Relaxed structures: Pm-3m ScPt3(100) on Im-3m W(100)

5 cells of ScPt3(100) on 8 of W(100), with [02-1] along [01-1]; the film is strained by +0.6% and +0.6% in the plane and −0.4% along its normal. The learned potential PET-MAD placed the film on the substrate, for up to three pairs of terminations. DFT then relaxed up to 6 Å on each side of the interface, with the rest of the substrate held and the rest of the film rigid, and the same atoms of each slab alone.

The interface (45 Pt, 15 Sc and 64 W atoms), relaxed in r2SCAN+rVV10:
124
Lattice="6.3177 6.3177 0 -6.3177 6.3177 0 0 0 36" pbc="T T F"
W -1.573 1.579 6.544
W -4.732 4.738 6.544
W -1.573 4.738 6.544
W 1.586 4.738 6.544
W -4.732 7.897 6.544
W -1.573 7.897 6.544
W 1.586 7.897 6.544
W -1.573 11.055 6.544
W -3.156 3.159 7.939
W 0.002 3.159 7.939
W -6.315 6.318 7.939
W -3.156 6.318 7.939
W 0.002 6.318 7.939
W 3.161 6.318 7.939
W -3.156 9.477 7.939
W 0.002 9.477 7.939
W -1.579 1.579 9.589
W 1.58 1.579 9.589
W -4.738 4.738 9.589
W -1.579 4.738 9.589
W 1.58 4.738 9.589
W 4.739 4.738 9.589
W -1.579 7.897 9.589
W 1.58 7.897 9.589
W 0 0 11.133
W -3.159 3.159 11.133
W 0 3.159 11.133
W 3.159 3.159 11.133
W -3.159 6.318 11.133
W 0 6.318 11.133
W 3.159 6.318 11.133
W 0 9.476 11.133
W -1.58 1.579 12.741
W 1.577 1.58 12.732
W -4.738 4.738 12.728
W -1.579 4.741 12.731
W 1.579 4.738 12.725
W -1.58 7.897 12.741
W 1.582 7.896 12.731
W -1.58 11.053 12.731
W -0.003 0.007 14.285
W -0.016 3.164 14.294
W -3.152 6.321 14.284
W 0.005 6.333 14.294
W 3.174 6.312 14.294
W -3.165 9.461 14.293
W -0.008 9.473 14.284
W 3.161 9.469 14.284
W 1.563 1.571 15.877
W -4.739 4.738 15.861
W 1.579 4.738 15.88
W -1.588 4.755 15.876
W 1.596 7.904 15.876
W -1.572 11.04 15.876
W -1.579 1.579 15.967
W -1.58 7.897 15.967
W 2.981 3.076 17.441
W -0.086 3.339 17.443
W 3.242 6.139 17.443
W -3.127 6.212 17.425
W -6.211 6.35 17.427
W 0.18 6.402 17.444
W 3.052 9.443 17.426
W -0.033 9.584 17.427
Pt -1.582 7.895 19.047
Pt 4.737 7.894 19.048
Pt 1.046 2.843 19.62
Pt -2.789 4.221 19.61
Pt 3.469 4.202 19.622
Pt -0.312 5.267 19.62
Pt 2.111 6.625 19.621
Pt -4.226 6.684 19.61
Pt 1.065 9.102 19.61
Pt -0.372 11.565 19.609
Pt 1.578 11.051 21.547
Sc 0.24 0.955 21.571
Pt -0.966 3.424 21.553
Sc 1.578 4.734 21.594
Pt 4.123 6.045 21.553
Sc -2.201 6.073 21.572
Pt 0.268 7.279 21.553
Pt -3.429 8.508 21.552
Sc 2.916 8.514 21.572
Sc -0.96 9.714 21.572
Pt 0.949 2.833 23.523
Pt -2.841 4.118 23.514
Pt 3.479 4.105 23.523
Pt -0.322 5.364 23.523
Pt -4.123 6.633 23.513
Pt 2.208 6.635 23.523
Pt 0.962 9.154 23.514
Pt -0.319 11.668 23.514
Pt -1.58 7.893 23.553
Pt 4.737 7.894 23.553
Sc 0.312 0.943 25.491
Pt -0.947 3.471 25.49
Sc 1.576 4.734 25.491
Sc -2.215 5.997 25.491
Pt 4.107 5.998 25.49
Pt 0.317 7.262 25.49
Pt -3.474 8.525 25.49
Sc 2.84 8.524 25.491
Sc -0.951 9.788 25.491
Pt 1.58 11.053 25.49
Pt 0.947 2.838 27.477
Pt -2.844 4.102 27.477
Pt 3.474 4.105 27.478
Pt -0.317 5.368 27.478
Pt -4.107 6.632 27.478
Pt 2.211 6.629 27.477
Pt -1.58 7.892 27.477
Pt 4.737 7.895 27.478
Pt 0.947 9.159 27.478
Pt -0.317 11.683 27.477
Pt -0.95 3.471 29.41
Pt 4.105 5.998 29.41
Pt 0.314 7.262 29.41
Pt -3.477 8.525 29.41
Pt 1.578 11.052 29.41
Sc 0.312 0.943 29.476
Sc 1.575 4.734 29.476
Sc -2.216 5.998 29.476
Sc 2.839 8.525 29.476
Sc -0.952 9.788 29.476

The strained slab of Pm-3m ScPt3(100) alone (45 Pt and 15 Sc atoms), relaxed in r2SCAN+rVV10:
60
Lattice="6.3177 6.3177 0 -6.3177 6.3177 0 0 0 23.04" pbc="T T F"
Pt 0.945 2.836 6.628
Pt -2.845 4.1 6.628
Pt 3.472 4.1 6.628
Pt -0.318 5.363 6.628
Pt -4.109 6.627 6.628
Pt 2.209 6.627 6.628
Pt -1.582 7.89 6.628
Pt 4.736 7.89 6.628
Pt 0.945 9.154 6.628
Pt -0.318 11.681 6.628
Sc 0.313 0.941 8.457
Pt -0.95 3.468 8.513
Sc 1.577 4.731 8.457
Sc -2.214 5.995 8.457
Pt 4.104 5.995 8.513
Pt 0.314 7.259 8.513
Pt -3.477 8.522 8.513
Sc 2.841 8.522 8.457
Sc -0.95 9.785 8.457
Pt 1.577 11.049 8.513
Pt 0.946 2.836 10.472
Pt -2.845 4.099 10.472
Pt 3.473 4.1 10.472
Pt -0.318 5.364 10.472
Pt -4.109 6.627 10.472
Pt 2.209 6.627 10.472
Pt -1.581 7.89 10.472
Pt 4.736 7.891 10.472
Pt 0.946 9.154 10.472
Pt -0.318 11.681 10.472
Sc 0.312 0.94 12.427
Pt -0.947 3.468 12.427
Sc 1.575 4.731 12.427
Sc -2.215 5.994 12.427
Pt 4.107 5.996 12.427
Pt 0.316 7.259 12.427
Pt -3.474 8.523 12.427
Sc 2.839 8.521 12.427
Sc -0.952 9.785 12.427
Pt 1.58 11.05 12.427
Pt 0.946 2.836 14.414
Pt -2.844 4.099 14.414
Pt 3.473 4.102 14.414
Pt -0.317 5.365 14.414
Pt -4.108 6.629 14.414
Pt 2.21 6.626 14.414
Pt -1.581 7.89 14.414
Pt 4.737 7.893 14.414
Pt 0.946 9.156 14.414
Pt -0.317 11.68 14.414
Pt -0.95 3.468 16.347
Pt 4.104 5.995 16.347
Pt 0.313 7.259 16.347
Pt -3.477 8.522 16.347
Pt 1.577 11.049 16.347
Sc 0.311 0.941 16.413
Sc 1.574 4.731 16.413
Sc -2.216 5.995 16.413
Sc 2.838 8.522 16.413
Sc -0.953 9.785 16.413

The interface (45 Pt, 15 Sc and 64 W atoms), relaxed in r2SCAN+rVV10:
124
Lattice="6.3177 6.3177 0 -6.3177 6.3177 0 0 0 36" pbc="T T F"
W -1.573 1.579 6.537
W -4.732 4.738 6.537
W -1.573 4.738 6.537
W 1.586 4.738 6.537
W -4.732 7.897 6.537
W -1.573 7.897 6.537
W 1.586 7.897 6.537
W -1.573 11.055 6.537
W -3.156 3.159 7.933
W 0.002 3.159 7.933
W -6.315 6.318 7.933
W -3.156 6.318 7.933
W 0.002 6.318 7.933
W 3.161 6.318 7.933
W -3.156 9.477 7.933
W 0.002 9.477 7.933
W -1.579 1.579 9.583
W 1.58 1.579 9.583
W -4.738 4.738 9.583
W -1.579 4.738 9.583
W 1.58 4.738 9.583
W 4.739 4.738 9.583
W -1.579 7.897 9.583
W 1.58 7.897 9.583
W 0 0 11.127
W -3.159 3.159 11.127
W 0 3.159 11.127
W 3.159 3.159 11.127
W -3.159 6.318 11.127
W 0 6.318 11.127
W 3.159 6.318 11.127
W 0 9.476 11.127
W 1.572 1.581 12.718
W -4.729 4.735 12.718
W -1.579 4.738 12.731
W 1.57 4.744 12.728
W -1.581 7.906 12.726
W 1.577 7.898 12.734
W 4.734 7.888 12.725
W -1.58 11.053 12.731
W -0.032 3.142 14.292
W 3.13 3.185 14.293
W -3.142 6.345 14.273
W -0.008 6.339 14.267
W 3.141 6.312 14.275
W 0.002 9.469 14.281
W 3.163 9.459 14.277
W 0.017 12.611 14.295
W -4.676 4.72 15.822
W 1.56 1.601 15.855
W 1.492 4.747 15.877
W -1.577 4.763 15.892
W 4.717 7.824 15.879
W 1.583 7.9 15.948
W -1.602 7.95 15.896
W -1.573 11.046 15.895
W -3.02 3.312 17.432
W 3.213 6.165 17.407
W -0.085 6.37 17.368
W -3.221 6.6 17.421
W -0.066 9.545 17.418
W -0.212 2.815 17.485
W 2.873 3.402 17.473
W -5.914 6.058 17.509
Pt -4.616 7.947 19.546
Sc 1.689 7.944 19.618
Pt -2.027 2.939 19.739
Pt -0.841 6.664 19.746
Pt 0.401 10.548 19.707
Sc 0.541 4.258 19.793
Pt 3.013 5.372 19.776
Sc 5.391 6.795 19.845
Sc -2.022 9.123 19.814
Sc -3.381 5.34 19.874
Pt -0.154 2.286 21.7
Pt 2.342 3.485 21.694
Pt -1.439 4.791 21.724
Pt -5.261 6.1 21.697
Pt 1.086 6.09 21.708
Pt -2.752 7.313 21.703
Pt 3.564 7.343 21.717
Pt -0.166 8.586 21.708
Pt 2.314 9.823 21.7
Pt -1.444 11.11 21.724
Pt -2.088 2.905 23.683
Sc 0.447 4.165 23.689
Sc -3.359 5.426 23.681
Pt 2.963 5.422 23.678
Pt -0.828 6.692 23.681
Sc 5.49 6.7 23.683
Pt -4.615 7.956 23.704
Sc 1.699 7.958 23.708
Sc -2.086 9.215 23.686
Pt 0.44 10.49 23.685
Pt -0.193 2.271 25.644
Pt 2.334 3.534 25.644
Pt -1.457 4.798 25.644
Pt -5.247 6.061 25.644
Pt 1.07 6.061 25.644
Pt -2.72 7.325 25.644
Pt 3.597 7.325 25.644
Pt -0.193 8.588 25.644
Pt 2.334 9.852 25.644
Pt -1.457 11.116 25.644
Pt -2.089 2.903 27.597
Pt 2.965 5.43 27.597
Pt -0.826 6.694 27.597
Pt -4.616 7.957 27.597
Pt 0.438 10.484 27.597
Sc 0.441 4.167 27.661
Sc -3.349 5.431 27.661
Sc 5.495 6.694 27.661
Sc 1.705 7.958 27.661
Sc -2.086 9.221 27.661
Pt -0.194 2.272 29.499
Pt 2.334 3.535 29.5
Pt -1.457 4.799 29.5
Pt -5.247 6.062 29.5
Pt 1.07 6.063 29.499
Pt -2.721 7.326 29.499
Pt 3.597 7.326 29.5
Pt -0.193 8.589 29.5
Pt 2.333 9.853 29.499
Pt -1.457 11.117 29.499

The strained slab of Pm-3m ScPt3(100) alone (45 Pt and 15 Sc atoms), relaxed in r2SCAN+rVV10:
60
Lattice="6.3177 6.3177 0 -6.3177 6.3177 0 0 0 23.04" pbc="T T F"
Pt -2.124 2.905 6.726
Sc 0.403 4.168 6.685
Sc -3.388 5.432 6.685
Pt 2.93 5.432 6.726
Pt -0.86 6.696 6.726
Sc 5.457 6.695 6.685
Pt -4.651 7.959 6.726
Sc 1.667 7.959 6.684
Sc -2.124 9.222 6.685
Pt 0.403 10.486 6.726
Pt -0.229 2.273 8.633
Pt 2.299 3.537 8.633
Pt -1.492 4.8 8.633
Pt -5.283 6.064 8.633
Pt 1.035 6.064 8.633
Pt -2.756 7.327 8.633
Pt 3.562 7.327 8.633
Pt -0.229 8.591 8.633
Pt 2.299 9.854 8.633
Pt -1.492 11.118 8.633
Pt -2.124 2.905 10.599
Sc 0.403 4.168 10.597
Sc -3.387 5.432 10.597
Pt 2.93 5.432 10.599
Pt -0.86 6.695 10.599
Sc 5.457 6.696 10.597
Pt -4.651 7.959 10.599
Sc 1.667 7.959 10.597
Sc -2.124 9.223 10.597
Pt 0.403 10.486 10.599
Pt -0.229 2.273 12.555
Pt 2.298 3.537 12.555
Pt -1.492 4.8 12.555
Pt -5.283 6.064 12.555
Pt 1.035 6.064 12.555
Pt -2.756 7.327 12.555
Pt 3.562 7.327 12.555
Pt -0.229 8.591 12.555
Pt 2.298 9.854 12.555
Pt -1.492 11.118 12.555
Pt -2.124 2.906 14.508
Pt 2.93 5.433 14.508
Pt -0.861 6.696 14.508
Pt -4.652 7.96 14.508
Pt 0.403 10.487 14.508
Sc 0.406 4.169 14.572
Sc -3.385 5.433 14.572
Sc 5.46 6.697 14.572
Sc 1.669 7.96 14.572
Sc -2.121 9.224 14.572
Pt -0.229 2.275 16.41
Pt 2.298 3.538 16.411
Pt -1.492 4.801 16.411
Pt -5.283 6.065 16.411
Pt 1.035 6.065 16.41
Pt -2.756 7.329 16.41
Pt 3.562 7.328 16.411
Pt -0.229 8.592 16.411
Pt 2.298 9.856 16.41
Pt -1.493 11.119 16.41
